Relaxed structures: Zn0.375Cd0.625Se/Zn0.1875Cd0.3125Mg0.5Se on InP(001)

Each layer is strained to the substrate's lattice, and an alloy is one quasirandom cell.

Bulk Zn0.1875Cd0.3125Mg0.5Se, strained in its (001) plane (5 Cd, 8 Mg, 16 Se and 3 Zn atoms), relaxed in r2SCAN+rVV10:
32
Lattice="8.3226 0 0 0 8.3226 0 0 0 12.005" pbc="T T T"
Mg 4.214 4.165 0.741
Cd 8.315 4.167 0.736
Cd 4.192 8.306 0.744
Zn 8.291 8.305 0.753
Se 1.97 0.055 2.181
Se 6.352 0.002 2.264
Se 2.144 4.121 2.252
Se 6.21 4.161 2.326
Mg 2.041 2.074 3.791
Mg 6.252 2.07 3.779
Cd 2.044 6.276 3.775
Mg 6.25 6.258 3.762
Se 8.296 2.02 5.333
Se 4.163 2.076 5.254
Se 4.213 6.244 5.281
Se 8.251 6.294 5.351
Mg 4.216 8.321 6.745
Mg 4.2 4.162 6.767
Mg 8.284 4.161 6.769
Zn 8.29 8.309 6.763
Se 2.033 8.314 8.085
Se 2.074 4.153 8.171
Se 6.255 4.23 8.328
Se 6.307 8.275 8.254
Cd 2.039 2.039 9.737
Mg 6.252 2.073 9.723
Cd 2.064 6.267 9.74
Zn 6.276 6.278 9.724
Se 4.206 2.125 11.224
Se 4.283 6.197 11.173
Se 8.254 1.959 11.303
Se 8.221 6.351 11.252

A superlattice of the two layers (23 Cd, 12 Mg, 48 Se and 13 Zn atoms), relaxed in r2SCAN:
96
Lattice="8.3226 0 0 0 8.3226 0 0 0 36.0421" pbc="T T T"
Cd 4.16 0.063 0.835
Zn 8.319 0.084 0.787
Cd -0.001 4.106 0.814
Cd 4.162 4.083 0.78
Se 1.95 0.132 2.275
Se 6.367 0.14 2.28
Se 2.09 4.044 2.405
Se 6.231 4.037 2.41
Zn 2.037 2.048 3.819
Zn 6.279 2.047 3.831
Cd 2.031 6.291 3.775
Cd 6.284 6.29 3.77
Se 4.155 1.953 5.128
Se 8.322 2.08 5.256
Se 4.158 6.346 5.301
Se 8.317 6.239 5.424
Zn 4.153 0.032 6.668
Zn 8.316 0.035 6.675
Cd 4.157 4.1 6.683
Zn 8.318 4.123 6.686
Se 2.075 0.016 8.01
Se 6.234 0.017 8.009
Se 1.956 4.162 8.145
Se 6.358 4.162 8.144
Cd 2.028 2.04 9.688
Cd 6.286 2.04 9.688
Cd 2.031 6.299 9.698
Cd 6.284 6.3 9.698
Se 4.158 2.095 11.211
Se 4.157 6.231 11.262
Se 8.319 1.952 11.351
Se 8.319 6.38 11.4
Cd 4.158 0.028 12.826
Cd -0.001 4.143 12.808
Zn 8.321 0.034 12.87
Cd 4.157 4.134 12.868
Se 1.983 0.105 14.324
Se 6.335 0.1 14.321
Se 2.054 4.059 14.449
Se 6.264 4.064 14.445
Zn 2.048 2.042 15.847
Zn 6.272 2.044 15.831
Cd 2.045 6.286 15.857
Cd 6.273 6.285 15.864
Se 4.165 2.104 17.149
Se 8.315 1.958 17.246
Se 4.156 6.185 17.408
Se 0.001 6.351 17.5
Cd 4.161 0.065 18.829
Zn 8.311 0.065 18.84
Cd 0.002 4.077 18.835
Mg 4.167 4.072 18.807
Se 6.346 0.041 20.314
Se 1.967 0.099 20.299
Se 2.142 4.057 20.366
Se 6.186 4.123 20.375
Cd 2.059 6.262 21.815
Mg 6.269 6.261 21.769
Mg 2.055 2.055 21.937
Mg 6.262 2.063 21.866
Se 4.241 6.243 23.311
Se 8.289 2.027 23.421
Se 4.189 2.071 23.351
Se 8.252 6.289 23.382
Mg 4.222 4.177 24.813
Mg 8.289 4.176 24.827
Mg 4.212 8.3 24.799
Zn 8.283 8.298 24.807
Se 2.031 8.316 26.128
Se 2.091 4.16 26.201
Se 6.301 8.265 26.299
Se 6.263 4.219 26.376
Cd 2.057 2.049 27.774
Mg 6.265 2.058 27.762
Cd 2.067 6.266 27.774
Zn 6.271 6.269 27.759
Se 4.284 6.196 29.207
Se 8.262 1.968 29.333
Se 4.223 2.144 29.27
Se 8.217 6.342 29.269
Mg 4.207 4.187 30.792
Cd 8.287 4.176 30.777
Cd 4.208 8.31 30.772
Zn 8.286 8.296 30.757
Se 1.968 0.017 32.176
Se 2.127 4.143 32.276
Se 6.367 8.298 32.294
Se 6.201 4.189 32.391
Mg 2.039 2.049 33.727
Mg 6.279 2.053 33.773
Cd 2.033 6.279 33.83
Mg 6.284 6.275 33.854
Se 4.145 2.049 35.148
Se 0.012 1.988 35.281
Se 4.205 6.254 35.329
Se 8.276 6.357 35.463
